Relaxed structures from a DFT study of TiBr4 adsorbed on bare TiN(100)

They can include metastable forms and reference structures, such as a clean host or a free molecule. Learned potentials proposed many of the starting structures, and made any amorphous part.

A slab (Br4N52Ti53), relaxed in rev-vdW-DF2 with the first 52 atoms held:
109
Lattice="10.7851 0 0 0 10.7851 0 0 0 27.0378" pbc="T T F"
N 0 0 5.007
Ti 2.074 0.415 5.007
N 4.148 0.829 5.007
Ti 6.222 1.245 5.007
N 8.297 1.659 5.007
Ti 10.37 2.074 5.007
N 1.659 2.489 5.007
Ti 3.733 2.904 5.007
N 5.807 3.319 5.007
Ti 7.881 3.733 5.007
N 9.955 4.148 5.007
Ti 1.245 4.563 5.007
N 3.319 4.978 5.007
Ti 5.393 5.393 5.007
N 7.466 5.807 5.007
Ti 9.54 6.222 5.007
N 0.829 6.637 5.007
Ti 2.904 7.052 5.007
N 4.978 7.466 5.007
Ti 7.052 7.881 5.007
N 9.126 8.297 5.007
Ti 0.415 8.711 5.007
N 2.489 9.126 5.007
Ti 4.563 9.54 5.007
N 6.637 9.955 5.007
Ti 8.711 10.37 5.007
Ti 0 0 7.122
N 2.074 0.415 7.122
Ti 4.148 0.829 7.122
N 6.222 1.245 7.122
Ti 8.297 1.659 7.122
N 10.37 2.074 7.122
Ti 1.659 2.489 7.122
N 3.733 2.904 7.122
Ti 5.807 3.319 7.122
N 7.881 3.733 7.122
Ti 9.955 4.148 7.122
N 1.245 4.563 7.122
Ti 3.319 4.978 7.122
N 5.393 5.393 7.122
Ti 7.466 5.807 7.122
N 9.54 6.222 7.122
Ti 0.829 6.637 7.122
N 2.904 7.052 7.122
Ti 4.978 7.466 7.122
N 7.052 7.881 7.122
Ti 9.126 8.297 7.122
N 0.415 8.711 7.122
Ti 2.489 9.126 7.122
N 4.563 9.54 7.122
Ti 6.637 9.955 7.122
N 8.711 10.37 7.122
Ti 2.058 0.384 9.234
N 4.145 0.827 9.25
Ti 6.228 1.25 9.223
N 8.299 1.656 9.25
Ti 10.373 2.052 9.228
N 1.66 2.487 9.249
Ti 3.738 2.898 9.223
N 5.807 3.319 9.246
Ti 7.876 3.739 9.223
N 9.954 4.149 9.249
Ti 1.241 4.584 9.228
N 3.316 4.981 9.25
Ti 5.386 5.388 9.223
N 7.47 5.81 9.25
Ti 9.557 6.254 9.234
Ti 2.872 7.068 9.234
N 4.977 7.466 9.249
Ti 7.074 7.884 9.228
Ti 4.541 9.538 9.228
N 6.638 9.956 9.249
Ti 8.742 10.354 9.234
N 0.825 6.647 9.274
N 9.135 8.301 9.274
N 2.479 9.122 9.274
N 0.005 10.775 9.274
Ti 0.415 8.711 9.44
Ti 4.153 0.845 11.239
Ti 8.281 1.664 11.239
Ti 1.671 2.503 11.235
Ti 5.807 3.319 11.242
Ti 9.943 4.135 11.235
Ti 3.334 4.974 11.239
Ti 7.462 5.791 11.239
Ti 4.991 7.455 11.235
Ti 6.623 9.968 11.235
N 2.093 0.44 11.34
N 10.362 2.108 11.337
N 1.253 4.529 11.337
N 9.521 6.198 11.34
N 2.928 7.033 11.34
N 7.017 7.873 11.337
N 4.597 9.549 11.337
N 8.686 10.388 11.34
Ti 10.775 0.074 11.377
N 6.221 1.249 11.386
N 3.739 2.905 11.386
N 7.877 3.733 11.386
N 5.393 5.388 11.386
Ti 0.839 6.562 11.377
Ti 9.051 8.287 11.377
Ti 2.563 9.136 11.377
N 0.415 8.711 11.519
Ti 0.415 8.711 13.48
Br 10.717 0.36 14.029
Br 0.896 6.276 14.029
Br 8.765 8.23 14.029
Br 2.85 9.192 14.029

A slab (Br4N52Ti53), relaxed in vdW-DF2 with the first 52 atoms held:
109
Lattice="11.0371 0 0 0 11.0371 0 0 0 27.6696" pbc="T T F"
N 0 0 5.124
Ti 2.122 0.424 5.124
N 4.245 0.849 5.124
Ti 6.367 1.274 5.124
N 8.491 1.698 5.124
Ti 10.613 2.122 5.124
N 1.698 2.547 5.124
Ti 3.821 2.972 5.124
N 5.943 3.396 5.124
Ti 8.065 3.821 5.124
N 10.188 4.245 5.124
Ti 1.274 4.67 5.124
N 3.396 5.094 5.124
Ti 5.519 5.519 5.124
N 7.641 5.943 5.124
Ti 9.763 6.367 5.124
N 0.849 6.792 5.124
Ti 2.972 7.217 5.124
N 5.094 7.641 5.124
Ti 7.217 8.065 5.124
N 9.339 8.491 5.124
Ti 0.424 8.915 5.124
N 2.547 9.339 5.124
Ti 4.67 9.763 5.124
N 6.792 10.188 5.124
Ti 8.915 10.613 5.124
Ti 0 0 7.288
N 2.122 0.424 7.288
Ti 4.245 0.849 7.288
N 6.367 1.274 7.288
Ti 8.491 1.698 7.288
N 10.613 2.122 7.288
Ti 1.698 2.547 7.288
N 3.821 2.972 7.288
Ti 5.943 3.396 7.288
N 8.065 3.821 7.288
Ti 10.188 4.245 7.288
N 1.274 4.67 7.288
Ti 3.396 5.094 7.288
N 5.519 5.519 7.288
Ti 7.641 5.943 7.288
N 9.763 6.367 7.288
Ti 0.849 6.792 7.288
N 2.972 7.217 7.288
Ti 5.094 7.641 7.288
N 7.217 8.065 7.288
Ti 9.339 8.491 7.288
N 0.424 8.915 7.288
Ti 2.547 9.339 7.288
N 4.67 9.763 7.288
Ti 6.792 10.188 7.288
N 8.915 10.613 7.288
Ti 6.375 1.28 9.434
Ti 10.616 2.093 9.449
Ti 3.826 2.964 9.434
Ti 8.059 3.828 9.434
Ti 1.27 4.698 9.449
Ti 5.511 5.513 9.434
Ti 7.246 8.069 9.449
Ti 4.641 9.76 9.449
Ti 2.098 0.38 9.461
N 4.24 0.847 9.473
N 8.492 1.694 9.473
N 1.699 2.546 9.474
N 5.943 3.396 9.467
N 10.187 4.245 9.474
N 3.393 5.099 9.473
N 7.646 5.946 9.473
Ti 9.788 6.413 9.461
N 0.843 6.806 9.506
Ti 2.926 7.242 9.461
N 5.094 7.64 9.474
N 9.353 8.496 9.506
N 2.533 9.334 9.506
N 6.793 10.189 9.474
Ti 8.959 10.588 9.461
N 0.006 11.023 9.506
Ti 0.424 8.915 9.723
Ti 4.248 0.877 11.502
Ti 8.462 1.7 11.502
Ti 1.718 2.574 11.498
Ti 5.943 3.396 11.506
Ti 10.168 4.218 11.498
Ti 3.424 5.092 11.502
Ti 7.639 5.914 11.502
Ti 5.121 7.621 11.498
Ti 6.765 10.208 11.498
N 2.144 0.454 11.6
N 6.365 1.28 11.637
N 10.602 2.16 11.594
N 3.828 2.974 11.637
N 8.059 3.818 11.637
N 1.285 4.632 11.594
N 5.521 5.512 11.637
N 9.742 6.338 11.6
N 3.001 7.195 11.6
N 7.179 8.054 11.594
N 4.707 9.774 11.594
N 8.885 10.634 11.6
Ti 11.027 0.107 11.668
Ti 0.859 6.684 11.668
Ti 9.231 8.48 11.668
Ti 2.655 9.35 11.668
N 0.424 8.915 11.845
Ti 0.424 8.915 13.83
Br 10.978 0.376 14.4
Br 0.907 6.415 14.4
Br 8.963 8.432 14.4
Br 2.924 9.396 14.4
